Relaxed structures from a DFT study of a free-standing (101) film of 5 cation layers cut from tetragonal (P42/nmc) ZrO2; indexed on a 3.6 × 3.6 × 5.2 Å cell, with 4 × (O added as a peroxide) on each face per 45 Å² cell

They can include metastable forms, forms that only their symmetry keeps from distorting, and reference structures, such as a clean host or a free molecule. Many lattices were held, and may come from another functional. Learned potentials proposed many of the starting structures, and made any amorphous part.

A film (48 O and 20 Zr atoms), relaxed in r2SCAN+rVV10:
68
Lattice="7.1895 0 0 3.5947 6.3247 0 0 0 29.2" pbc="T T F"
O 5.804 3.133 6.986
O 9.998 6.292 7.059
O 3.259 0.93 7.164
O 0.647 0.187 7.308
O 8.571 3.196 7.355
O 7.533 6.015 7.557
O 4.863 3.475 8.062
Zr 5.148 1.328 8.259
Zr 6.928 4.194 8.534
O 9.049 3.713 8.655
Zr 3.553 5.089 8.671
Zr 1.782 1.521 8.763
O 6.938 2.171 9.206
O 5.43 5.81 9.37
O 3.664 1.707 9.574
O 9.342 6.162 9.638
O 3.729 4.294 10.594
O 7.186 4.397 10.582
O 1.656 1.652 10.944
O 5.393 1.624 11.511
Zr 5.373 5.643 11.542
Zr 3.536 2.482 11.601
Zr 7.128 2.579 11.668
Zr 8.944 5.783 11.67
O 3.489 0.183 12.195
O 0.05 0.067 12.292
O 8.985 3.826 12.452
O 5.483 3.901 12.549
O 7.238 2.349 13.71
O 3.558 2.353 13.677
O 8.936 5.996 13.956
O 5.418 5.954 14.135
Zr 9.001 3.63 14.546
Zr 7.182 0.449 14.58
Zr 5.397 3.708 14.619
Zr 3.579 0.526 14.654
O 3.567 4.527 15.065
O 7.238 4.484 15.244
O 1.833 1.804 15.523
O 5.344 1.807 15.489
O 3.596 0.331 16.748
O 7.099 0.256 16.65
O 5.34 4.088 16.907
O 9.091 3.975 17.005
Zr 5.452 1.578 17.531
Zr 7.229 4.698 17.529
Zr 1.854 1.674 17.599
O 7.187 2.532 17.69
Zr 3.612 4.838 17.658
O 3.735 2.504 18.257
O 8.99 6.086 18.618
O 5.257 6.187 18.606
O 1.727 2.449 19.626
O 6.834 4.319 19.562
O 3.556 4.671 19.83
O 5.642 1.986 19.995
Zr 3.609 2.635 20.437
O 3.531 0.444 20.545
Zr 5.433 5.392 20.529
Zr 9.247 6.287 20.665
Zr 7.432 2.828 20.941
O 0.527 0.681 21.137
O 8.642 4.466 21.643
O 4.009 0.96 21.844
O 4.744 3.97 21.893
O 2.132 3.227 22.036
O 6.177 4.188 22.141
O 6.777 1.023 22.214

A film (48 O and 20 Zr atoms), relaxed in r2SCAN+rVV10:
68
Lattice="7.1895 0 0 3.5947 6.3247 0 0 0 29.2" pbc="T T F"
O 7.504 0.816 7.011
O 7.978 6.127 7.004
O 6.535 6.238 7.262
O 8.399 3.239 7.431
O 10.487 5.872 7.421
O 3.68 2.322 7.53
Zr 5.667 1.203 8.12
O 5.78 3.442 8.067
Zr 7.273 4.784 8.549
Zr 1.776 1.45 8.576
Zr 4.034 4.263 8.585
O 9.099 3.637 8.667
O 3.853 2.01 8.979
O 5.387 5.765 9.35
O 7.133 1.642 9.46
O 8.688 6.091 9.553
O 3.665 4.267 10.55
O 7.111 4.297 10.638
O 1.969 1.661 10.833
O 5.373 1.651 11.359
Zr 7.272 2.432 11.518
Zr 5.42 5.618 11.495
Zr 8.951 5.775 11.564
Zr 3.624 2.522 11.766
O 7.267 0.146 12.116
O 3.528 0.148 12.237
O 9.029 3.821 12.438
O 5.272 3.898 12.558
O 7.221 2.348 13.619
O 3.544 2.34 13.756
O 8.98 5.999 13.938
O 5.397 5.965 14.106
Zr 8.984 3.643 14.526
Zr 3.595 0.457 14.645
Zr 7.187 0.494 14.576
Zr 5.372 3.71 14.606
O 3.555 4.524 15.103
O 7.223 4.501 15.2
O 1.772 1.811 15.506
O 5.373 1.802 15.47
O 7.108 0.273 16.646
O 3.587 0.328 16.721
O 5.338 4.076 16.898
O 9.061 3.98 16.996
Zr 5.44 1.588 17.517
Zr 7.21 4.703 17.539
Zr 1.827 1.671 17.577
Zr 3.597 4.834 17.615
O 7.171 2.54 17.696
O 3.713 2.5 18.229
O 8.973 6.093 18.598
O 5.27 6.172 18.579
O 1.71 2.438 19.612
O 6.835 4.323 19.56
O 3.543 4.67 19.799
O 5.625 1.991 19.979
Zr 3.592 2.637 20.414
O 3.513 0.446 20.528
Zr 5.414 5.392 20.51
Zr 9.226 6.287 20.645
Zr 7.422 2.826 20.933
O 0.509 0.677 21.121
O 8.631 4.464 21.63
O 3.994 0.961 21.826
O 4.721 3.971 21.874
O 2.12 3.224 22.022
O 6.155 4.188 22.122
O 6.758 1.018 22.196
